Relaxed structures from a DFT study of S on As's site at the As core of the 30° Shockley partial in GaAs (F-43m)

They can include metastable forms and reference structures, such as a clean host or a free molecule. Learned potentials proposed many of the starting structures, and made any amorphous part.

The defect in the dipole's cell (As287Ga288S, charge +1), relaxed in r2SCAN:
576
Lattice="21.4436 -19.6645 0.9696 20.3312 19.6645 -0.8532 0 0 16.0337" pbc="T T T"
As 12.496 9.41 -0.36
Ga 28.727 10.224 -0.287
As 17.188 6.121 -0.182
As 24.153 6.122 -0.152
Ga 19.514 6.934 -0.151
Ga 26.46 6.935 -0.206
As 19.487 9.389 -0.163
As 26.429 9.389 -0.21
Ga 14.832 10.218 -0.233
Ga 21.805 10.203 -0.158
As 14.857 12.677 -0.205
Ga 24.116 13.475 -0.151
As 21.913 2.851 -0.071
Ga 17.259 3.668 -0.116
Ga 24.221 3.67 -0.098
As 21.806 12.659 -0.123
Ga 17.19 13.489 -0.132
As 24.141 15.932 -0.076
Ga 22.026 0.4 0.045
As 17.254 15.944 -0.046
Ga 19.584 16.778 -0.02
S 12.953 -0.461 0.146
Ga 15.197 0.416 0.058
Ga 26.862 -2.859 0.237
Ga 13 -2.969 0.3
As 29.295 -6.936 0.401
As 31.644 -3.586 0.395
Ga 10.739 -6.31 0.469
Ga 31.624 -6.066 0.495
As 10.754 -3.884 0.475
As 8.397 -7.001 0.595
Ga 6.102 -2.902 0.719
Ga 34.001 -2.807 0.861
As 6.163 -0.425 0.852
Ga 3.915 0.445 0.964
As 41.228 -0.423 1.099
Ga 38.936 0.412 1.16
As 4.222 2.887 1.202
As 34.164 -0.366 1.279
Ga 6.578 3.695 1.265
As 6.636 6.149 1.367
Ga 34.489 3.745 1.506
As 34.526 6.188 1.536
Ga 8.98 6.932 1.558
Ga 11.329 10.257 1.618
As 11.445 2.801 1.661
As 32.19 2.993 1.675
As 13.691 6.136 1.723
Ga 29.909 6.992 1.671
As 29.891 9.434 1.694
As 9.593 -0.635 1.757
Ga 13.752 3.686 1.812
Ga 27.68 3.676 1.849
As 27.622 6.132 1.79
Ga 16.022 6.948 1.808
As 16.003 9.402 1.785
As 22.962 9.387 1.842
Ga 18.329 10.214 1.838
Ga 25.272 10.199 1.803
As 25.264 12.652 1.834
As 18.43 2.858 1.913
As 25.382 2.854 1.91
Ga 20.749 3.671 1.92
As 20.679 6.122 1.862
Ga 22.994 6.935 1.852
As 18.342 12.669 1.874
Ga 20.662 13.487 1.893
As 23.216 -0.42 2.047
As 30.042 -0.41 1.954
Ga 25.519 0.401 2.009
As 20.713 15.943 1.976
Ga 23.027 16.775 1.957
As 16.248 -0.423 2.112
Ga 11.753 0.399 2.085
Ga 18.563 0.412 2.057
As 18.731 -16.788 2.209
Ga 21.042 -15.957 2.176
As 21.044 -3.686 2.192
Ga 16.424 -2.875 2.219
Ga 23.358 -2.871 2.192
As 21.105 -13.502 2.252
Ga 16.497 -12.671 2.312
Ga 23.424 -12.682 2.261
As 16.501 -10.219 2.336
As 23.448 -10.226 2.29
Ga 18.811 -9.408 2.292
Ga 25.773 -9.412 2.332
As 18.79 -6.954 2.276
As 25.767 -6.956 2.306
Ga 21.103 -6.139 2.258
As 14.126 -3.694 2.325
As 28.052 -3.679 2.285
Ga 30.374 -2.822 2.321
Ga 14.153 -6.166 2.35
Ga 28.093 -6.135 2.378
Ga 9.554 -3.022 2.421
Ga 32.17 0.652 2.377
As 30.45 -10.258 2.484
Ga 11.876 -9.447 2.466
As 11.861 -6.999 2.498
As 32.794 -6.933 2.535
Ga 7.234 -6.205 2.616
As 7.249 -3.757 2.671
Ga 35.137 -6.149 2.757
As 35.192 -3.692 2.843
Ga 7.489 0.428 2.751
Ga 37.548 -2.889 2.937
As 2.842 -0.424 2.971
Ga 0.554 0.422 3.033
As 37.792 -0.436 3.146
Ga 35.508 0.365 3.244
As 7.799 2.834 3.255
As 35.617 2.855 3.46
Ga 10.175 3.573 3.604
As 10.17 6.061 3.587
Ga 33.378 6.985 3.56
As 12.496 9.407 3.649
Ga 31.084 3.844 3.689
As 31.05 6.259 3.679
Ga 12.494 6.935 3.702
Ga 28.736 10.218 3.719
As 28.841 2.859 3.841
As 17.193 6.13 3.828
Ga 26.465 6.944 3.799
As 19.492 9.395 3.844
As 26.432 9.396 3.797
Ga 14.829 10.222 3.777
As 14.848 12.683 3.806
As 14.933 2.861 3.853
As 21.915 2.853 3.934
Ga 17.261 3.68 3.9
Ga 24.221 3.669 3.908
As 24.159 6.123 3.854
Ga 19.517 6.942 3.86
Ga 21.81 10.21 3.851
As 21.819 12.667 3.884
Ga 17.181 13.489 3.881
Ga 24.131 13.486 3.857
As 24.182 15.946 3.929
Ga 22.053 0.403 4.037
Ga 28.913 0.378 3.979
As 17.236 15.945 3.974
Ga 19.564 16.776 3.994
As 19.751 -0.416 4.056
As 26.625 -0.423 4.057
Ga 15.067 0.423 4.099
As 22.186 -16.781 4.173
Ga 17.578 -15.964 4.231
Ga 24.512 -15.949 4.184
As 17.58 -3.69 4.223
As 24.53 -3.692 4.22
Ga 19.882 -2.867 4.185
As 12.752 -0.44 4.189
As 17.638 -13.504 4.299
As 24.583 -13.496 4.268
Ga 19.948 -12.683 4.264
Ga 26.913 -12.681 4.331
As 19.964 -10.226 4.293
Ga 22.28 -9.41 4.29
As 15.326 -6.959 4.342
As 22.265 -6.955 4.272
Ga 17.632 -6.144 4.28
Ga 24.586 -6.144 4.295
Ga 12.935 -2.891 4.315
Ga 26.849 -2.867 4.253
As 13.049 -10.242 4.438
As 26.95 -10.221 4.35
Ga 15.347 -9.413 4.351
As 29.299 -6.934 4.409
As 31.661 -3.584 4.399
Ga 29.284 -9.406 4.46
Ga 10.668 -6.15 4.492
Ga 31.63 -6.065 4.501
As 10.636 -3.666 4.508
As 8.382 -6.996 4.605
Ga 6.167 -2.902 4.724
As 6.42 -0.438 4.818
Ga 34.042 -2.845 4.854
Ga 4.09 0.419 4.937
Ga 32.256 0.647 4.86
As 41.157 -0.423 5.126
Ga 38.868 0.416 5.202
As 4.25 2.875 5.2
As 34.381 -0.432 5.275
Ga 6.594 3.682 5.26
As 6.647 6.141 5.362
Ga 34.511 3.75 5.484
As 34.534 6.192 5.544
As 32.228 2.973 5.638
Ga 8.988 6.926 5.553
Ga 11.329 10.259 5.625
As 11.388 2.789 5.714
As 13.68 6.119 5.736
Ga 29.902 7 5.71
As 29.888 9.438 5.714
Ga 13.726 3.66 5.821
Ga 27.67 3.679 5.828
As 27.616 6.135 5.798
Ga 16.013 6.942 5.816
As 16 9.398 5.791
Ga 18.328 10.21 5.846
Ga 25.27 10.194 5.813
As 25.256 12.645 5.849
As 30.242 -0.352 5.948
As 18.441 2.86 5.919
As 25.374 2.853 5.919
Ga 20.754 3.674 5.928
As 20.684 6.124 5.869
Ga 22.997 6.934 5.858
As 22.961 9.386 5.85
As 18.345 12.666 5.879
Ga 20.664 13.487 5.896
Ga 18.596 0.413 6.042
Ga 25.478 0.4 6.045
As 20.718 15.943 5.974
Ga 23.032 16.782 5.951
As 16.304 -0.419 6.066
As 23.184 -0.423 6.072
As 18.717 -16.785 6.221
Ga 21.031 -15.954 6.187
As 21.038 -3.685 6.205
Ga 16.412 -2.872 6.213
Ga 23.351 -2.872 6.204
As 21.1 -13.499 6.261
Ga 16.502 -12.666 6.318
Ga 23.419 -12.674 6.271
As 16.501 -10.214 6.349
As 23.449 -10.219 6.298
Ga 18.81 -9.405 6.303
Ga 25.775 -9.404 6.342
As 18.786 -6.951 6.29
As 25.775 -6.947 6.315
Ga 14.158 -6.165 6.35
Ga 21.098 -6.139 6.27
As 14.121 -3.71 6.292
As 28.075 -3.66 6.289
Ga 30.402 -2.785 6.319
Ga 11.617 0.393 6.271
Ga 11.875 -9.451 6.442
As 11.864 -7.007 6.439
Ga 28.105 -6.121 6.384
As 30.453 -10.263 6.487
As 32.791 -6.932 6.546
Ga 7.225 -6.217 6.634
Ga 9.517 -3.009 6.63
As 7.223 -3.775 6.716
Ga 35.132 -6.146 6.777
As 35.177 -3.688 6.878
As 2.873 -0.416 6.913
Ga 7.347 0.439 6.948
Ga 37.528 -2.877 6.958
Ga 0.582 0.423 6.991
As 37.709 -0.417 7.202
As 9.513 -0.613 7.255
Ga 35.413 0.443 7.334
As 7.756 2.857 7.287
As 35.601 2.902 7.481
Ga 10.14 3.61 7.626
As 10.156 6.086 7.604
Ga 33.37 6.989 7.567
Ga 31.085 3.724 7.675
As 31.069 6.177 7.677
Ga 12.489 6.941 7.709
As 12.496 9.411 7.657
Ga 28.721 10.218 7.73
As 28.812 2.882 7.839
As 17.199 6.137 7.835
Ga 26.458 6.932 7.811
As 26.426 9.385 7.807
Ga 14.832 10.219 7.784
As 14.858 12.678 7.811
Ga 28.997 0.437 7.912
As 14.951 2.858 7.854
As 21.914 2.851 7.946
Ga 17.265 3.689 7.9
Ga 24.22 3.669 7.919
As 24.152 6.12 7.865
Ga 19.521 6.945 7.866
As 19.491 9.396 7.854
Ga 21.808 10.207 7.859
As 21.806 12.662 7.894
Ga 17.19 13.49 7.885
Ga 24.114 13.476 7.866
As 24.136 15.931 7.941
As 26.694 -0.411 8.033
As 17.254 15.945 7.971
Ga 19.584 16.779 7.998
As 19.722 -0.415 8.083
Ga 15.212 0.422 8.071
Ga 22.026 0.4 8.062
As 22.193 -16.782 8.171
Ga 17.578 -15.957 8.247
Ga 24.52 -15.952 8.18
As 17.561 -3.685 8.23
As 24.539 -3.683 8.226
Ga 19.867 -2.865 8.196
As 12.968 -0.455 8.159
As 17.636 -13.498 8.311
As 24.587 -13.498 8.267
Ga 19.947 -12.681 8.275
Ga 26.919 -12.691 8.331
As 19.967 -10.224 8.302
Ga 22.282 -9.407 8.3
As 22.269 -6.952 8.28
Ga 17.618 -6.14 8.292
Ga 24.591 -6.138 8.302
Ga 12.982 -2.917 8.307
Ga 26.86 -2.858 8.253
As 13.027 -10.224 8.447
As 26.951 -10.229 8.356
Ga 15.335 -9.413 8.362
As 15.311 -6.959 8.355
As 29.296 -6.938 8.417
As 31.644 -3.586 8.411
Ga 29.284 -9.412 8.464
Ga 10.726 -6.311 8.486
Ga 31.624 -6.067 8.511
As 10.756 -3.9 8.492
As 8.39 -7.011 8.612
Ga 6.096 -2.901 8.736
Ga 34.001 -2.807 8.878
As 6.139 -0.426 8.875
Ga 3.9 0.446 8.983
As 41.228 -0.422 9.116
Ga 38.936 0.413 9.177
As 4.218 2.887 9.219
As 34.164 -0.366 9.296
Ga 6.575 3.694 9.279
As 6.635 6.149 9.384
Ga 34.489 3.745 9.523
As 34.526 6.188 9.553
Ga 8.978 6.934 9.571
Ga 11.329 10.257 9.634
As 11.429 2.815 9.696
As 32.19 2.993 9.691
As 13.691 6.137 9.738
Ga 29.908 6.99 9.688
As 29.89 9.431 9.71
As 9.579 -0.622 9.782
Ga 13.743 3.685 9.811
As 27.621 6.131 9.807
Ga 16.021 6.952 9.822
As 16.003 9.405 9.802
Ga 25.271 10.199 9.82
As 18.434 2.86 9.927
As 25.381 2.853 9.928
Ga 20.749 3.673 9.937
Ga 27.679 3.674 9.867
As 20.681 6.124 9.879
Ga 22.995 6.935 9.87
As 22.962 9.388 9.859
Ga 18.33 10.216 9.855
As 18.342 12.671 9.892
As 25.262 12.651 9.851
Ga 20.662 13.488 9.91
As 30.041 -0.41 9.97
Ga 25.516 0.401 10.027
As 20.712 15.944 9.994
Ga 23.026 16.776 9.975
As 16.277 -0.414 10.128
As 23.212 -0.42 10.068
Ga 11.755 0.406 10.093
Ga 18.577 0.413 10.086
As 18.731 -16.787 10.225
Ga 21.041 -15.956 10.192
As 21.041 -3.684 10.208
Ga 16.41 -2.867 10.234
Ga 23.355 -2.87 10.21
As 21.105 -13.501 10.268
Ga 16.496 -12.667 10.331
Ga 23.424 -12.682 10.277
As 23.448 -10.226 10.305
Ga 18.809 -9.405 10.309
Ga 25.773 -9.412 10.348
As 18.787 -6.952 10.293
As 25.767 -6.956 10.322
Ga 21.1 -6.137 10.275
As 14.117 -3.704 10.324
As 28.052 -3.68 10.3
Ga 30.373 -2.822 10.337
As 16.499 -10.215 10.356
Ga 14.152 -6.161 10.37
Ga 28.093 -6.136 10.393
Ga 9.549 -3.012 10.417
Ga 32.17 0.652 10.393
As 30.45 -10.257 10.5
Ga 11.874 -9.448 10.483
As 11.861 -7.003 10.51
As 32.795 -6.933 10.552
Ga 7.231 -6.205 10.63
As 7.248 -3.759 10.685
Ga 35.137 -6.148 10.774
Ga 7.49 0.418 10.76
As 35.193 -3.692 10.86
Ga 37.549 -2.889 10.954
As 2.837 -0.424 10.994
Ga 0.551 0.422 11.054
As 37.793 -0.436 11.164
Ga 35.509 0.365 11.261
As 7.791 2.83 11.272
As 35.617 2.855 11.477
Ga 10.157 3.594 11.609
As 10.163 6.076 11.611
Ga 33.378 6.985 11.578
Ga 31.084 3.844 11.706
As 31.05 6.259 11.696
Ga 12.492 6.936 11.715
As 12.496 9.408 11.667
Ga 28.735 10.217 11.734
As 17.192 6.129 11.843
Ga 26.465 6.944 11.817
As 26.431 9.396 11.814
Ga 14.829 10.223 11.794
As 14.849 12.684 11.824
As 14.929 2.862 11.859
As 28.841 2.859 11.858
Ga 17.258 3.679 11.91
Ga 24.22 3.669 11.926
As 24.159 6.122 11.872
Ga 19.516 6.941 11.875
As 19.492 9.395 11.861
Ga 21.81 10.21 11.868
As 21.819 12.667 11.901
Ga 17.181 13.49 11.899
Ga 24.132 13.486 11.873
As 24.183 15.946 11.947
Ga 28.913 0.378 11.996
As 21.915 2.853 11.952
As 17.236 15.945 11.992
Ga 19.564 16.776 12.012
As 19.751 -0.417 12.088
As 26.626 -0.424 12.074
Ga 15.066 0.423 12.096
Ga 22.053 0.403 12.064
As 22.184 -16.781 12.19
Ga 17.578 -15.964 12.248
Ga 24.51 -15.949 12.2
As 17.578 -3.69 12.233
As 24.53 -3.692 12.236
Ga 19.881 -2.868 12.204
As 12.746 -0.441 12.226
As 17.638 -13.504 12.316
As 24.582 -13.495 12.285
Ga 19.948 -12.684 12.281
Ga 26.912 -12.679 12.346
As 19.964 -10.226 12.309
Ga 22.281 -9.41 12.306
As 22.265 -6.956 12.288
Ga 17.631 -6.144 12.3
Ga 24.586 -6.145 12.311
Ga 12.933 -2.89 12.309
Ga 26.85 -2.867 12.27
As 26.949 -10.22 12.367
Ga 15.345 -9.408 12.373
As 15.323 -6.953 12.365
As 29.299 -6.933 12.425
As 31.661 -3.583 12.416
As 13.048 -10.242 12.455
Ga 29.284 -9.404 12.476
Ga 10.668 -6.154 12.499
Ga 31.63 -6.065 12.517
As 10.636 -3.671 12.506
As 8.382 -6.997 12.618
Ga 6.169 -2.901 12.736
As 6.425 -0.437 12.834
Ga 34.042 -2.845 12.871
Ga 32.256 0.647 12.877
Ga 4.093 0.419 12.956
As 41.157 -0.424 13.147
Ga 38.868 0.415 13.22
As 4.248 2.876 13.218
As 34.381 -0.432 13.291
Ga 6.59 3.687 13.27
As 6.644 6.144 13.38
Ga 34.511 3.75 13.501
As 34.534 6.191 13.561
Ga 8.982 6.935 13.573
Ga 11.329 10.26 13.642
As 11.39 2.796 13.733
As 32.228 2.972 13.655
Ga 29.903 7.001 13.727
As 29.889 9.44 13.731
Ga 13.727 3.66 13.824
Ga 27.671 3.68 13.845
As 13.677 6.118 13.752
As 27.617 6.137 13.815
Ga 16.012 6.938 13.831
As 15.999 9.395 13.808
Ga 25.271 10.195 13.83
As 18.435 2.857 13.933
As 25.375 2.854 13.936
Ga 20.752 3.671 13.945
As 20.681 6.122 13.886
Ga 22.996 6.933 13.875
As 22.961 9.386 13.867
Ga 18.327 10.208 13.863
As 25.259 12.646 13.866
As 18.345 12.664 13.896
Ga 20.665 13.486 13.913
As 30.243 -0.353 13.965
As 20.72 15.943 13.991
Ga 23.035 16.781 13.968
As 16.273 -0.428 14.083
As 23.189 -0.424 14.092
Ga 18.581 0.412 14.07
Ga 25.482 0.4 14.064
As 18.717 -16.786 14.238
Ga 21.031 -15.954 14.205
As 21.041 -3.688 14.222
Ga 16.426 -2.878 14.23
Ga 23.353 -2.873 14.221
As 21.1 -13.499 14.278
Ga 16.503 -12.668 14.336
Ga 23.419 -12.675 14.288
As 23.449 -10.219 14.314
Ga 18.812 -9.407 14.32
As 18.788 -6.953 14.305
As 25.775 -6.947 14.331
Ga 21.101 -6.141 14.287
As 14.122 -3.687 14.299
As 28.076 -3.66 14.305
Ga 30.402 -2.785 14.336
Ga 11.587 0.387 14.258
As 16.503 -10.216 14.366
Ga 25.775 -9.404 14.359
Ga 14.154 -6.161 14.375
Ga 28.105 -6.121 14.401
As 30.451 -10.256 14.507
Ga 11.876 -9.451 14.459
As 11.863 -7.004 14.451
As 32.791 -6.931 14.563
Ga 7.229 -6.217 14.648
Ga 9.526 -3.023 14.623
As 7.227 -3.773 14.731
Ga 35.132 -6.146 14.794
As 35.177 -3.688 14.896
As 2.879 -0.416 14.932
Ga 37.528 -2.877 14.975
Ga 0.585 0.422 15.01
Ga 7.364 0.45 14.954
As 37.709 -0.418 15.219
As 9.534 -0.628 15.281
As 7.758 2.864 15.299
Ga 35.412 0.443 15.351
As 35.601 2.901 15.498
Ga 10.138 3.617 15.638
As 10.156 6.089 15.622
Ga 33.371 6.989 15.584
Ga 31.086 3.724 15.692
As 31.069 6.178 15.694
Ga 12.49 6.94 15.726
Ga 29 0.438 15.929
As 14.923 2.844 15.872
As 28.813 2.883 15.856
As 26.698 -0.411 16.05
As 19.72 -0.418 16.099
As 22.194 -16.782 16.189
Ga 24.52 -15.952 16.198
As 17.567 -3.689 16.247
As 24.541 -3.684 16.243
Ga 19.873 -2.869 16.213
Ga 17.579 -15.959 16.264
As 17.638 -13.5 16.328
As 24.586 -13.498 16.285
Ga 19.948 -12.682 16.292
Ga 26.918 -12.69 16.349
As 19.968 -10.226 16.319
Ga 22.284 -9.408 16.317
As 22.272 -6.954 16.296
Ga 17.623 -6.146 16.309
Ga 24.593 -6.139 16.319
As 26.95 -10.228 16.374
Ga 15.336 -9.416 16.378
As 15.313 -6.959 16.371
As 13.028 -10.223 16.464
Ga 29.283 -9.409 16.484
